Relaxed structures from a DFT study of the gas-phase addition MoOF4 + H2O → Mo(OH)2F4

They can include metastable forms and fragments. Learned potentials proposed many of the starting structures.

A free molecule (4 F, 2 H, 1 Mo and 2 O atoms, singlet), relaxed in ωB97X-D3(BJ):
9
pbc="F F F"
Mo -0.287 -0.054 0.123
F -1.176 0.523 -1.383
F 1.438 0.268 -0.615
F 0.376 -0.672 1.725
F -1.945 -0.361 0.831
O -0.028 1.673 0.656
H 0.757 2.207 0.471
O 0.033 -1.673 -0.657
H 0.831 -1.912 -1.149
